Relaxed structures from a DFT study of HfCl4 adsorbed on amorphous HfO2 with 6.7 F per nm²

They can include metastable forms and reference structures, such as a clean host or a free molecule. Learned potentials proposed many of the starting structures, and made any amorphous part.

A slab (Cl4F8H6Hf29O55), relaxed in r2SCAN+rVV10 with the first 49 atoms held:
102
Lattice="11.0452 0 0 -0.3012 10.8186 0 0 0 34" pbc="T T F"
H 3.936 6.808 5
O 4.146 7.473 5.655
H 0.503 1.544 6.021
H 2.618 3.776 6.006
O 1.034 0.885 6.479
O 1.971 3.436 6.627
H 6.892 8.544 6.691
O 1.544 9.102 6.869
O 9.528 8.735 7.066
Hf 3.057 7.979 7.209
H 4.377 10.627 7.22
O 2.018 6.307 7.3
O 4.565 9.685 7.311
O 6.901 8.257 7.61
Hf -0.088 9.996 7.559
O 10.165 4.413 7.75
Hf 2.333 1.742 7.914
O 4.261 1.958 7.916
Hf 1.026 4.792 7.981
H 6.879 6.044 7.958
O 9.872 0.572 8.287
O 6.962 5.309 8.578
O 7.571 2.533 8.751
Hf 8.725 8.243 8.782
O 1.72 0.124 8.932
Hf 5.617 9.168 9.042
O 1.548 3.061 9.13
Hf 8.717 4.309 9.109
O 3.958 7.954 9.117
Hf 5.618 2.347 9.356
O 9.403 6.454 9.389
O 10.53 9.066 9.431
O 5.564 0.263 9.567
Hf 8.797 1.012 9.78
O 7.66 9.826 9.836
O 0.983 5.385 9.872
O 5.046 4.194 9.951
O 6.887 7.56 9.973
O 9.74 2.813 10.215
Hf 6.206 5.764 10.69
O 1.466 8.172 10.661
Hf 0.733 10.249 10.7
Hf -0.152 6.857 10.828
Hf 0.517 3.438 10.92
O 7.726 4.499 10.956
O 4.279 2.079 11.061
O 6.846 1.814 11.203
Hf 3.387 7.977 11.179
O 5.192 9.052 11.168
O 9.945 0.17 11.261
O 0.973 1.485 11.348
O 4.168 6.13 11.322
Hf 5.182 0.317 11.633
O 10.292 5.045 11.585
O 2.771 10.191 11.564
Hf 4.047 3.998 11.805
O 9.407 8.114 11.794
Hf 7.379 8.68 11.771
O 2.065 3.946 12.197
O 6.788 6.842 12.475
O 6.689 10.445 12.548
Hf 7.431 3.161 12.61
O 5.794 4.295 12.551
O 0.429 9.918 12.73
O 0.427 6.868 12.9
Hf 10.717 1.052 12.978
O 10.928 3.135 13.188
O 8.794 1.695 13.321
O 3.007 8.153 13.255
O 4.412 0.176 13.516
Hf 10.258 5.142 13.56
Hf 2.227 10.101 13.743
O 8.303 4.702 13.778
Hf 10.129 8.62 13.752
O 7.918 8.709 13.878
O 6.48 1.905 14.046
O 3.857 2.925 14.032
O 3.357 5.401 14.001
O 1.513 1.238 14.071
Hf 1.808 3.269 14.1
Hf 7.855 0.124 14.223
Hf 7.477 6.579 14.368
Hf 1.89 6.856 14.37
O 9.577 10.514 14.373
O 9.491 6.829 14.516
O 0.826 5.019 14.741
O 0.991 8.642 14.845
F 5.965 5.135 14.922
Hf 4.829 1.443 15
F 6.031 7.579 15.48
F 3.314 0.098 15.645
F 6.347 0.055 15.664
Hf 4.143 4.817 15.683
F 2.515 3.601 16.102
F 2.797 6.376 16.208
F 4.994 3.007 16.417
Cl 7.984 5.855 16.885
F 5.015 5.854 17.244
Cl 7.943 9.235 17.271
Hf 6.255 7.566 17.635
Cl 4.348 8.92 17.739
Cl 6.557 7.061 19.874

A slab (F8H6Hf28O55), relaxed in r2SCAN+rVV10 with the first 49 atoms held:
97
Lattice="11.0452 0 0 -0.3012 10.8186 0 0 0 30" pbc="T T F"
H 3.936 6.808 5
O 4.146 7.473 5.655
H 0.503 1.544 6.021
H 2.618 3.776 6.006
O 1.034 0.885 6.479
O 1.971 3.436 6.627
H 6.892 8.544 6.691
O 1.544 9.102 6.869
O 9.528 8.735 7.066
Hf 3.057 7.979 7.209
H 4.377 10.627 7.22
O 2.018 6.307 7.3
O 4.565 9.685 7.311
O 6.901 8.257 7.61
Hf -0.088 9.996 7.559
O 10.165 4.413 7.75
Hf 2.333 1.742 7.914
O 4.261 1.958 7.916
Hf 1.026 4.792 7.981
H 6.879 6.044 7.958
O 9.872 0.572 8.287
O 6.962 5.309 8.578
O 7.571 2.533 8.751
Hf 8.725 8.243 8.782
O 1.72 0.124 8.932
Hf 5.617 9.168 9.042
O 1.548 3.061 9.13
Hf 8.717 4.309 9.109
O 3.958 7.954 9.117
Hf 5.618 2.347 9.356
O 9.403 6.454 9.389
O 10.53 9.066 9.431
O 5.564 0.263 9.567
Hf 8.797 1.012 9.78
O 7.66 9.826 9.836
O 0.983 5.385 9.872
O 5.046 4.194 9.951
O 6.887 7.56 9.973
O 9.74 2.813 10.215
Hf 6.206 5.764 10.69
O 1.466 8.172 10.661
Hf 0.733 10.249 10.7
Hf -0.152 6.857 10.828
Hf 0.517 3.438 10.92
O 7.726 4.499 10.956
O 4.279 2.079 11.061
O 6.846 1.814 11.203
Hf 3.387 7.977 11.179
O 5.192 9.052 11.168
O 9.953 0.171 11.265
O 0.981 1.488 11.35
O 4.17 6.127 11.335
Hf 5.175 0.314 11.629
O 10.291 5.043 11.602
O 2.767 10.192 11.572
Hf 7.385 8.699 11.746
Hf 4.062 3.983 11.834
O 9.41 8.097 11.793
O 2.071 3.977 12.172
O 6.742 6.887 12.469
O 6.709 10.465 12.491
Hf 7.441 3.172 12.602
O 5.811 4.324 12.592
O 0.431 9.909 12.73
O 0.399 6.868 12.922
Hf 10.752 1.058 12.99
O -0.08 3.144 13.205
O 3.013 8.116 13.246
O 8.826 1.722 13.301
O 4.471 0.041 13.532
Hf 10.254 5.141 13.584
Hf 10.139 8.605 13.75
O 8.303 4.691 13.832
O 7.935 8.745 13.834
Hf 2.226 10.079 13.753
O 3.861 2.79 13.9
O 6.489 1.877 14
O 1.545 1.227 14.07
Hf 1.855 3.303 14.087
O 3.312 5.284 14.081
Hf 7.877 0.142 14.16
Hf 7.455 6.627 14.334
Hf 1.919 6.818 14.369
O 9.593 10.517 14.387
O 9.466 6.829 14.594
O 0.814 5.02 14.779
O 1.005 8.631 14.841
Hf 4.835 1.407 14.939
F 5.986 5.237 15.096
F 3.354 0.057 15.661
F 6.484 0.055 15.685
Hf 4.174 4.806 15.859
F 6.718 7.487 15.885
F 2.559 3.526 16.099
F 2.874 6.511 16.188
F 5.037 2.942 16.36
F 4.655 5.404 17.594
